Relaxed surfaces of BaRaGaTaO6 (F-43m)

Miller indices refer to the conventional cell with roughly a = 8.1 Å. A slab's termination, or an adsorbate's site, needn't be the most stable one. Unless it was free, the lattice is the bulk crystal's, which may come from another functional.

A (111) slab (6 Ba, 6 Ga, 36 O, 6 Ra and 6 Ta atoms), relaxed in r2SCAN with the first 22 atoms held:
60
Lattice="5.7414 0 0 0 9.9445 0 0 0 29.9836" pbc="T T F"
Ga 0 0 12.648
Ga 2.871 4.972 12.648
O 1.45 0.837 13.832
O 4.291 0.837 13.832
Ra 0 3.315 13.82
O 2.871 3.297 13.832
O 1.42 5.81 13.832
O 4.321 5.81 13.832
O 0 8.27 13.832
Ra 2.871 8.287 13.82
Ta 2.871 1.657 14.992
Ta 0 6.63 14.992
Ba 0 0 16.164
O 2.871 0.017 16.151
O 1.45 2.477 16.151
O 4.291 2.477 16.151
O 0 4.99 16.151
Ba 2.871 4.972 16.164
O 1.42 7.45 16.151
O 4.321 7.45 16.151
Ga 0 3.315 17.336
Ga 2.871 8.287 17.336
Ga 0 6.649 8.69
Ra 0 0.214 8.875
O 1.501 7.504 8.949
O 4.24 7.504 8.949
O 0 4.928 9.019
Ra 2.871 4.749 9.068
O 2.871 9.865 9.221
O 1.369 2.537 9.27
O 4.372 2.537 9.27
Ta 0 3.236 10.329
Ta 2.871 8.369 10.288
Ba 2.871 1.672 11.39
O 2.871 6.614 11.4
O 1.415 9.06 11.424
O 4.326 9.06 11.424
O 0 1.628 11.497
O 1.431 4.205 11.488
O 4.31 4.205 11.488
Ba 0 6.588 11.669
Ra 0 6.66 18.359
O 0 1.681 18.489
O 1.429 9.07 18.49
O 4.312 9.07 18.49
Ra 2.871 1.653 18.572
O 1.425 4.197 18.563
O 4.317 4.197 18.563
O 2.871 6.649 18.579
Ta 0 0.074 19.682
Ta 2.871 4.9 19.721
O 1.364 0.773 20.74
O 4.377 0.773 20.74
O 2.871 3.417 20.795
Ba 2.871 8.539 20.802
Ba 0 3.093 20.977
O 1.499 5.769 21.041
O 4.243 5.769 21.041
O 0 8.337 20.981
Ga 0 6.621 21.344

A (110) slab (4 Ba, 4 Ga, 24 O, 4 Ra and 4 Ta atoms), relaxed in r2SCAN:
40
Lattice="5.7414 0 0 0 8.1196 0 0 0 27.3727" pbc="T T F"
O 1.431 8.069 8.067
O 4.31 8.069 8.067
Ra 2.871 1.942 9.107
O 0 2.246 9.244
Ta 0 8.01 9.179
O 0 5.93 9.296
Ba 2.871 6.23 9.295
Ga 0 4.045 9.741
O 1.433 0.015 10.813
O 4.309 0.015 10.813
O 1.519 4.084 10.779
O 4.223 4.084 10.779
Ga 2.871 0.019 12.152
Ba 0 1.949 12.219
O 2.871 2.068 12.227
O 2.871 6.073 12.245
Ta 2.871 4.065 12.282
Ra 0 6.15 12.267
O 1.446 4.069 13.633
O 4.295 4.069 13.633
O 1.424 0.01 13.74
O 4.317 0.01 13.74
Ta 0 0.005 15.091
O 0 2.014 15.127
Ra 2.871 2.09 15.106
O 0 6.128 15.145
Ga 0 4.078 15.221
Ba 2.871 6.009 15.153
O 1.352 0.024 16.594
O 4.389 0.024 16.594
O 1.438 4.075 16.56
O 4.303 4.075 16.56
Ga 2.871 8.105 17.631
O 2.871 1.87 18.077
Ba 0 2.17 18.078
O 2.871 6.305 18.129
Ta 2.871 3.95 18.194
Ra 0 6.002 18.265
O 1.439 4.009 19.306
O 4.302 4.009 19.306

A (111) slab (3 Ba, 3 Ga, 18 O, 3 Ra and 3 Ta atoms), relaxed in r2SCAN with the first 10 atoms held:
30
Lattice="5.7414 0 0 -2.8707 4.9722 0 0 0 28.8116" pbc="T T F"
Ra 0 3.315 12.648
O 1.45 0.837 12.66
O 4.291 0.837 12.66
O 2.871 3.297 12.66
Ta 2.871 1.657 13.82
Ba 0 0 14.992
O 2.871 0.017 14.979
O 1.45 2.477 14.979
O 4.291 2.477 14.979
Ga 0 3.315 16.164
Ra 0 0 7.689
O -1.383 2.516 8.03
O 1.383 2.516 8.03
O 0 4.912 8.03
Ta 0 3.315 9.034
Ba 2.871 1.657 10.168
O 0 1.64 10.322
O -1.451 4.152 10.322
O 1.451 4.152 10.322
Ga 0 0 11.385
Ra 2.871 1.657 17.257
O 0 1.652 17.435
O -1.44 4.146 17.435
O 1.44 4.146 17.435
Ta 0 0 18.555
O 1.426 0.823 19.695
O 4.315 0.823 19.695
Ba 0 3.315 19.686
O 2.871 3.325 19.695
Ga 2.871 1.657 20.631

A (100) slab (3 Ba, 3 Ga, 18 O, 3 Ra and 3 Ta atoms), relaxed in r2SCAN with the first 10 atoms held:
30
Lattice="5.7414 0 0 0 5.7414 0 0 0 26.0909" pbc="T T F"
Ta 0 0 12.02
O 1.42 1.42 12.02
O 4.321 1.42 12.02
Ga 2.871 2.871 12.02
O 1.42 4.321 12.02
O 4.321 4.321 12.02
O 0 0 14.028
Ba 2.871 0 14.05
Ra 0 2.871 14.05
O 2.871 2.871 14.071
O 1.454 1.469 7.942
O 4.287 1.469 7.942
O 1.454 4.272 7.942
O 4.287 4.272 7.942
Ta 2.871 2.871 8.047
Ga 0 0 8.069
Ra 2.871 0 9.914
Ba 0 2.871 9.882
O 2.871 2.871 9.941
O 0 0 10.012
O 1.46 1.451 16.108
O 4.282 1.451 16.108
Ta 2.871 2.871 16.095
O 1.46 4.29 16.108
O 4.282 4.29 16.108
Ga 0 0 16.166
Ba 0 2.871 17.991
O 0 0 18.09
Ra 2.871 0 18.142
O 2.871 2.871 18.069

A (331) slab (6 Ba, 6 Ga, 36 O, 6 Ra and 6 Ta atoms), relaxed in r2SCAN with the first 21 atoms held:
60
Lattice="5.7414 0 0 2.8707 12.5132 0 0 0 27.9987" pbc="T T F"
Ga 2.871 1.976 12.137
Ra 0 0 12.602
O 1.45 6.253 12.588
O 4.291 6.253 12.588
O 5.741 12.492 12.607
Ta 5.741 10.537 13.068
O 1.42 2.309 13.548
O 4.321 2.309 13.548
Ba 2.871 8.562 13.534
O 5.741 8.582 13.529
Ga 5.741 6.586 13.999
Ra 2.871 4.61 14.465
O 5.741 4.589 14.47
O 4.321 10.863 14.45
O 7.162 10.863 14.45
Ta 5.741 2.634 14.931
Ba 2.871 0.659 15.396
O 5.741 0.679 15.392
O 4.291 6.919 15.411
O 7.192 6.919 15.411
Ga 2.871 11.196 15.862
O 1.428 0.937 8.088
O 4.314 0.937 8.088
Ra 2.871 3.09 8.633
O 5.741 3.231 8.907
Ga 5.741 5.044 8.851
Ta 5.741 1.15 9.2
O 2.871 11.614 9.742
Ba 5.741 11.995 9.723
O 1.448 5.641 9.815
O 4.293 5.641 9.815
O 2.871 8.051 10.602
Ga 2.871 9.944 10.602
Ra 5.741 7.882 10.728
O 1.455 1.632 10.755
O 4.286 1.632 10.755
Ta 2.871 5.901 11.237
O 2.871 4.044 11.583
O 4.398 10.186 11.6
O 7.085 10.186 11.6
Ba 5.741 3.777 11.765
O 1.381 2.987 16.262
O 4.36 2.987 16.262
O 2.871 9.224 16.308
Ra 5.741 9.233 16.512
Ta 2.871 7.313 16.924
O 4.31 11.654 17.186
O 7.173 11.654 17.186
O 2.871 5.13 17.341
Ga 2.871 3.29 17.398
Ba 5.741 5.548 17.37
O 4.249 7.53 18.126
O 7.234 7.53 18.126
O 2.871 1.76 18.335
Ra 5.741 1.357 18.502
Ta 5.741 11.83 18.828
O 5.741 10.019 19.091
Ba 2.871 9.911 19.365
O 4.27 12.19 19.895
O 7.213 12.19 19.895
